Relaxed surfaces of InTi2Se4 (Fd-3m)

Miller indices refer to the conventional cell with roughly a = 11.0 Å. A slab's termination, or an adsorbate's site, needn't be the most stable one. Unless it was free, the lattice is the bulk crystal's, which may come from another functional.

A (111) slab (8 In, 32 Se and 16 Ti atoms, net moment 15.8 μB), relaxed in r2SCAN with the first 22 atoms held:
56
Lattice="7.8088 0 0 0 13.5252 0 0 0 27.4517" pbc="T T F"
Se 5.857 3.381 11.914
Se 1.952 10.144 11.914
Se 0.178 0.103 12.059
Se 3.727 0.103 12.059
Se 1.952 3.176 12.059
Se 4.082 6.865 12.059
Se 7.631 6.865 12.059
Se 5.857 9.939 12.059
In 1.952 5.635 12.929
In 5.857 12.398 12.929
Ti 1.952 1.127 13.726
Ti 5.857 7.89 13.726
In 5.857 3.381 14.523
In 1.952 10.144 14.523
Se 0.178 2.152 15.392
Se 3.727 2.152 15.392
Se 5.857 5.841 15.392
Se 4.082 8.914 15.392
Se 7.631 8.914 15.392
Se 1.952 12.603 15.392
Se 1.952 5.635 15.537
Se 5.857 12.398 15.537
In 1.952 5.841 7.271
In 5.857 12.237 7.372
Ti 5.857 3.369 8.379
Se 1.952 1.056 9.053
Se 1.952 7.964 9.132
Se 0.071 11.22 9.133
Se 3.833 11.22 9.133
Se 5.857 1.102 9.192
Se 0.026 4.525 9.16
Se 3.879 4.525 9.16
Se 5.857 7.925 9.159
Ti 0.125 9.092 10.395
Ti 3.78 9.092 10.395
Ti 1.952 12.27 10.387
Ti 0.14 2.185 10.477
Ti 3.765 2.185 10.477
Ti 5.857 5.773 10.465
Ti 1.952 3.244 16.987
Ti 4.044 6.832 16.975
Ti 7.669 6.832 16.975
Ti 5.857 10.272 17.064
Ti 4.029 13.45 17.056
Ti 7.684 13.45 17.056
Se 1.952 1.092 18.293
Se 5.857 1.052 18.32
Se 3.93 4.492 18.292
Se 7.783 4.492 18.292
Se 1.952 7.914 18.259
Se 3.975 11.322 18.319
Se 7.738 11.322 18.319
Se 5.857 7.961 18.399
Ti 1.952 5.648 19.073
In 1.952 10.305 20.08
In 5.857 3.175 20.181

A (111) slab (4 In, 16 Se and 8 Ti atoms, net moment 7.2 μB), relaxed in r2SCAN with the first 11 atoms held:
28
Lattice="7.8088 0 0 -3.9044 6.7626 0 0 0 26.6547" pbc="T T F"
Se 1.952 3.381 11.914
Se 4.082 0.103 12.059
Se 7.631 0.103 12.059
Se 5.857 3.176 12.059
In -1.952 5.635 12.929
Ti 5.857 1.127 13.726
In 1.952 3.381 14.523
Se -0.178 2.152 15.392
Se 4.082 2.152 15.392
Se 1.952 5.841 15.392
Se -1.952 5.635 15.537
In -1.952 5.635 7.179
Se 5.857 1.127 8.917
Se 1.952 1.025 9.166
Se -0.088 4.559 9.166
Se 3.993 4.559 9.166
Ti 1.952 3.381 9.324
Ti -0.249 2.111 10.516
Ti 4.153 2.111 10.516
Ti 1.952 5.922 10.516
Ti -1.952 3.486 17.057
Ti -3.813 6.71 17.057
Ti -0.091 6.71 17.057
Se 5.857 1.127 18.179
Se 1.952 1.02 18.294
Se -0.093 4.562 18.294
Se 3.997 4.562 18.294
In 1.952 3.381 19.943

A (210) slab (10 In, 40 Se and 20 Ti atoms, net moment 18 μB), relaxed in r2SCAN with the first 29 atoms held:
70
Lattice="11.0433 0 0 -5.5216 12.3467 0 0 0 28.2814" pbc="T T F"
In -1.38 11.729 11.671
Se 0.126 3.648 12.12
Se 2.886 10.046 12.233
Ti 2.761 3.704 12.289
Se -2.886 9.709 12.345
Ti 5.522 9.877 12.289
Se 5.396 3.76 12.457
In 1.38 8.025 12.906
Se 5.396 12.291 13.355
Ti 8.282 0 13.523
Ti 5.522 6.173 13.523
Se 8.157 6.342 13.467
Se 2.886 6.005 13.58
Se 5.647 0.056 13.692
In -1.38 4.321 14.141
Se 5.647 8.587 14.59
Se 2.886 2.638 14.702
Se 8.157 2.301 14.814
Ti 5.522 2.469 14.758
Ti -2.761 8.643 14.758
Se -0.126 8.699 14.927
In 1.38 0.617 15.375
Se 5.396 4.883 15.824
Se 2.635 11.281 15.937
Ti 2.761 4.939 15.993
Se -2.635 10.944 16.049
Ti 0 11.112 15.993
Se 0.126 4.995 16.161
In 4.141 9.26 16.61
Se 0.548 6.326 7.727
In 4.419 7.016 8.483
Se 2.61 9.298 8.529
Se -2.338 8.768 8.75
Se -0.017 2.616 8.816
Ti -1.644 6.47 8.765
Ti 0.249 8.643 9.124
In 5.918 2.739 9.783
Ti 0.629 4.707 9.837
Se 7.692 5.186 9.768
Se 0.303 11.112 9.789
Se 5.489 11.177 9.933
Se 2.99 4.855 10.015
Ti 3.009 11.212 10.175
Ti -0.057 1.225 10.872
Se -0.356 6.955 10.967
Se 8.361 1.186 11.126
Se 2.607 1.389 11.097
Ti -3.012 7.414 11.064
Se 5.467 7.539 11.23
Se 5.551 1.179 17.099
Se 2.492 7.291 17.117
Se -0.234 1.444 17.181
Se -2.782 7.509 17.172
Ti 8.107 1.195 17.259
Ti -0.222 7.555 17.326
Ti -2.649 9.859 18.187
Se 8.369 3.62 18.279
Se 2.588 3.736 18.27
In 6.214 5.745 18.445
Se -0.129 9.848 18.397
Ti 0.027 3.88 18.514
Se 5.719 9.9 18.586
Ti 0.045 0.069 19.219
Se -0.164 6.123 19.506
Se 2.981 12.18 19.496
In 4.295 1.758 19.732
Se -3.054 11.884 19.716
In 2.748 6.195 19.822
Ti 8.914 2.128 20.106
Se 0.222 2.28 20.636

A (311) slab (8 In, 32 Se and 16 Ti atoms, net moment 17.3 μB), relaxed in r2SCAN with the first 22 atoms held:
56
Lattice="7.8088 0 0 -3.9044 12.9494 0 0 0 28.0187" pbc="T T F"
Ti 0 3.532 11.626
Ti 3.904 3.532 11.626
Ti 1.952 10.006 11.626
In -1.952 7.652 12.042
Se 1.952 5.19 12.269
Se 5.857 5.083 12.496
Se 0.178 11.719 12.572
Se 3.727 11.719 12.572
Ti 5.857 0.589 13.291
Se -0.178 2.408 14.009
Se 4.082 2.408 14.009
Se 1.952 9.043 14.085
Se -1.952 8.936 14.312
In 1.952 6.475 14.539
Ti 5.857 4.12 14.955
Ti 0 10.595 14.955
Ti 3.904 10.595 14.955
In 1.952 1.766 15.372
Se 1.952 12.254 15.598
Se -1.952 12.147 15.826
Se -0.178 5.833 15.901
Se 4.082 5.833 15.901
In 5.907 5.294 6.969
Se 2.484 1.947 7.155
Se -1.938 8.04 7.517
Se 1.967 7.664 7.597
In 5.272 1.975 7.807
Ti 0.109 9.161 8.638
Ti 3.815 9.179 8.636
Se -1.942 10.901 8.845
Ti 2.054 3.282 8.97
Se 1.95 10.903 9.133
Se 0.05 4.683 9.215
Se 3.971 4.76 9.305
Ti 1.953 6.398 9.804
Se 0.273 8.136 10.871
Se 3.638 8.152 10.869
Se 1.953 1.878 10.984
Se 5.834 1.88 10.958
In -1.951 12.138 11.067
Ti -1.937 7.683 16.811
Se 3.979 9.344 17.337
Se 5.868 3.068 17.433
Se -0.1 9.441 17.368
Se 2.133 3.126 17.562
In 5.642 0.42 18.011
Ti -2.016 11.018 17.976
Ti 4.207 4.947 18.139
Ti 0.057 4.591 18.478
Se -1.77 6.407 19.049
Se 2.18 6 19.094
Ti 1.459 1.473 19.335
Se 3.867 12.43 19.255
Se -0.469 12.746 19.327
In 1.956 8.844 19.514
Se 0.194 3.182 20.5

A (100) slab (4 In, 16 Se and 8 Ti atoms, net moment 7.3 μB), relaxed in r2SCAN with the first 8 atoms held:
28
Lattice="7.8088 0 0 0 7.8088 0 0 0 25.7433" pbc="T T F"
In 1.952 3.904 11.491
Se 5.857 1.775 12.746
Se 5.857 6.034 12.746
Ti 0 0 12.872
Ti 3.904 0 12.872
Se 1.952 1.775 12.997
Se 1.952 6.034 12.997
In 5.857 3.904 14.252
In 0.386 0 7.345
Se 5.831 1.711 7.485
Se 5.831 6.098 7.485
Ti 5.847 3.904 8.305
Se 4.21 3.904 10.132
Se 7.491 3.904 10.119
Ti 5.821 1.674 10.156
Ti 5.821 6.135 10.156
Se 3.909 0 10.277
Se 7.767 0 10.254
Se 0.005 0 15.467
Se 3.862 0 15.489
Ti 1.917 1.674 15.587
Se 0.305 3.904 15.611
Se 3.586 3.904 15.624
Ti 1.917 6.135 15.587
Ti 1.943 3.904 17.438
Se 1.927 1.711 18.258
Se 1.927 6.098 18.258
In 4.29 0 18.398

A (110) slab (6 In, 24 Se and 12 Ti atoms, net moment 7.9 μB), relaxed in r2SCAN with the first 16 atoms held:
42
Lattice="7.8088 0 0 0 11.0433 0 0 0 26.4132" pbc="T T F"
Ti 5.857 2.761 11.254
Ti 1.952 8.282 11.254
Se 5.857 0.126 11.432
Se 1.952 10.918 11.432
Ti 0 0 13.207
Ti 3.904 0 13.207
Se 4.082 2.635 13.207
Se 7.631 2.635 13.207
In 1.952 4.141 13.207
In 5.857 6.902 13.207
Se 0.178 8.408 13.207
Se 3.727 8.408 13.207
Se 5.857 0.126 14.981
Se 1.952 10.918 14.981
Ti 5.857 2.761 15.159
Ti 1.952 8.282 15.159
Se 5.857 6.004 7.487
Se 1.952 5.579 7.561
In 1.952 0.658 8.646
Ti 5.857 3.962 8.674
In 5.857 10.132 8.717
Ti 0.214 5.878 9.232
Ti 3.691 5.878 9.232
Se 0.037 2.916 9.466
Se 3.867 2.916 9.466
Se 0.121 8.31 9.546
Se 3.783 8.31 9.546
Se 5.857 5.346 10.891
Se 1.952 5.731 11.142
Se 1.952 5.731 15.271
Se 5.857 5.346 15.522
Se 0.037 2.916 16.948
Se 3.867 2.916 16.948
Se 0.121 8.31 16.867
Se 3.783 8.31 16.867
Ti 0.214 5.878 17.181
Ti 3.691 5.878 17.181
Ti 5.857 3.962 17.739
In 5.857 10.132 17.696
In 1.952 0.658 17.767
Se 1.952 5.579 18.852
Se 5.857 6.004 18.926
